Relaxed surfaces of MoReB2 (I41md)

Miller indices refer to the conventional cell with roughly a = 3.1 Å, c = 16.9 Å. A slab's termination, or an adsorbate's site, needn't be the most stable one. Unless it was free, the lattice is the bulk crystal's, which may come from another functional.

A (001) slab (8 B, 4 Mo and 4 Re atoms), relaxed in r2SCAN with the first 8 atoms held:
16
Lattice="3.0991 0 0 0 3.0991 0 0 0 30.3917" pbc="T T F"
B 0 1.55 11.509
Mo 1.55 0 12.164
Re 0 1.55 14.01
B 1.55 0 14.664
B 1.55 1.55 15.728
Mo 0 0 16.383
Re 1.55 1.55 18.229
B 0 0 18.883
B 0 0 7.58
Mo 1.55 1.55 7.885
Re 0 0 9.796
B 1.55 1.55 10.416
B 1.55 0 19.976
Mo 0 1.55 20.604
Re 1.55 0 22.518
B 0 1.55 22.935

A (112) slab (20 B, 10 Mo and 10 Re atoms), relaxed in r2SCAN with the first 16 atoms held:
40
Lattice="4.3828 0 0 0 8.718 0 0 0 23.857" pbc="T T F"
Re 2.191 1.829 10.04
Re 1.096 6.188 10.04
B 0 2.461 10.204
B 3.287 6.82 10.204
B 3.287 3.216 11.532
B 0 7.575 11.532
Mo 1.096 3.85 11.697
Mo 2.191 8.209 11.697
Re 0 1.278 12.161
Re 3.287 5.637 12.161
B 2.191 1.911 12.325
B 1.096 6.27 12.325
B 1.096 2.666 13.653
B 2.191 7.025 13.653
Mo 3.287 3.299 13.818
Mo 0 7.658 13.818
B 4.369 0.019 7.348
B 3.301 4.378 7.348
B 2.225 3.01 7.605
B 1.062 7.369 7.605
Mo 2.182 0.639 7.665
Mo 1.105 4.998 7.665
Re 4.361 2.387 8.019
Re 3.309 6.746 8.019
B 1.098 3.759 9.435
B 2.189 8.118 9.435
Mo 0.031 0.078 9.65
Mo 3.256 4.437 9.65
Re 2.235 0.7 14.211
Re 1.052 5.059 14.211
B 0.02 1.371 14.399
B 3.267 5.73 14.399
Mo 1.106 2.776 15.906
Mo 2.181 7.135 15.906
Re 0.007 0.18 16.134
Re 3.28 4.539 16.134
B 3.262 2.163 16.32
B 0.025 6.522 16.32
B 2.199 0.758 16.522
B 1.088 5.117 16.522

A (110) slab (20 B, 10 Mo and 10 Re atoms), relaxed in r2SCAN:
40
Lattice="4.3828 0 0 -2.1914 8.4381 0 0 0 24.4413" pbc="T T F"
B 2.194 0.576 7.329
B -0.022 3.639 7.321
Mo 0.001 1.283 7.495
Re 2.2 3.009 7.583
B -1.071 5.01 7.784
B 1.088 7.767 7.964
Mo 1.104 5.391 8.377
Re -1.068 7.252 8.412
B -0.017 0.481 9.502
Mo 2.209 1.201 9.554
Re -0.034 2.978 9.568
B 2.18 3.672 9.553
B 1.087 4.777 10.523
Re 1.074 7.212 10.54
B -1.105 7.842 10.521
Mo -1.093 5.408 10.568
B 2.193 0.503 11.704
Mo 0.007 1.163 11.682
Re 2.21 3.005 11.681
B 0.011 3.675 11.714
B -1.094 4.722 12.738
B 1.107 7.894 12.727
Mo 1.103 5.383 12.759
Re -1.077 7.224 12.76
B -0.008 0.558 13.918
Mo 2.195 1.189 13.874
Re -0.022 2.993 13.902
B 2.182 3.623 13.92
B 1.079 4.7 14.939
Mo -1.078 5.42 14.888
Re 1.062 7.197 14.873
B -1.107 7.891 14.889
Re 2.219 3.033 16.029
Mo 0.008 1.172 16.064
B -0.008 3.548 16.477
B 2.216 0.791 16.657
Mo 1.096 5.502 16.946
Re -1.087 7.228 16.858
B -1.093 4.795 17.112
B 1.074 7.858 17.12

A (105) slab (40 B, 20 Mo and 20 Re atoms), relaxed in r2SCAN with the first 26 atoms held:
80
Lattice="6.1982 0 0 -1.5495 11.4555 0 0 0 25.9939" pbc="T T F"
Mo 0 7.05 11.157
Mo 3.099 7.05 11.157
B 0 0.316 11.285
B 3.099 0.316 11.285
Re 1.55 9.458 11.264
Re 4.649 9.458 11.264
B 1.55 5.519 11.856
B 4.649 5.519 11.856
B 1.55 3.687 12.277
B 4.649 3.687 12.277
B 0 8.891 12.848
B 3.099 8.891 12.848
Mo 0 11.205 12.869
Mo 3.099 11.205 12.869
Re 0 2.158 12.977
Re 3.099 2.158 12.977
Mo 0 4.954 13.44
Mo 3.099 4.954 13.44
Re 1.55 7.362 13.547
Re 4.649 7.362 13.547
B 1.55 9.675 13.568
B 4.649 9.675 13.568
B 1.55 3.423 14.138
B 4.649 3.423 14.138
B 1.55 1.591 14.56
B 4.649 1.591 14.56
B 4.647 9.694 7.628
B 4.648 7.973 7.783
B 1.548 7.707 7.875
B 1.552 1.523 8.285
B 4.645 1.522 8.285
B -0.001 2.146 8.346
B 3.099 2.163 8.314
Mo 1.548 3.803 8.469
Mo 4.648 3.8 8.464
Re -0.015 6.261 8.514
Re 3.113 6.263 8.514
Mo 0.099 9.093 8.901
Mo 2.998 9.093 8.901
Re 4.648 11.424 8.946
Re 3.098 0.056 9.073
B 1.548 7.534 9.627
B 4.65 7.615 9.555
B 1.55 5.731 10.018
B 4.647 5.781 10.019
Mo 1.521 1.886 10.6
Mo 4.678 1.873 10.598
Re -0.013 4.228 10.639
Re 3.112 4.234 10.648
B -0.025 10.993 10.56
B 3.124 10.987 10.557
B 0.001 6.723 15.169
B 3.098 6.726 15.158
Mo 0.005 9.096 15.182
Mo 3.092 9.108 15.168
Re 3.154 0.027 15.254
Re 6.142 0.02 15.26
Mo -0.003 2.867 15.749
Mo 3.102 2.868 15.751
Re 1.557 5.205 15.812
Re 4.642 5.203 15.814
B 1.549 7.505 15.846
B 4.648 7.512 15.846
B 1.549 1.311 16.372
B 4.649 1.27 16.459
B 0.001 10.96 16.742
B 3.099 10.925 17.158
Mo 3.098 7.036 17.432
Re 1.521 9.46 17.373
Re 4.678 9.461 17.369
Mo 0 6.989 17.45
Mo 0.065 0.851 17.928
Mo 3.034 0.852 17.929
Re 1.548 3.229 17.884
Re 4.652 3.208 17.888
B 3.1 4.792 18.021
B 0 4.785 18.081
B 1.548 5.461 18.102
B 4.65 5.454 18.103
B 0.001 10.613 18.472
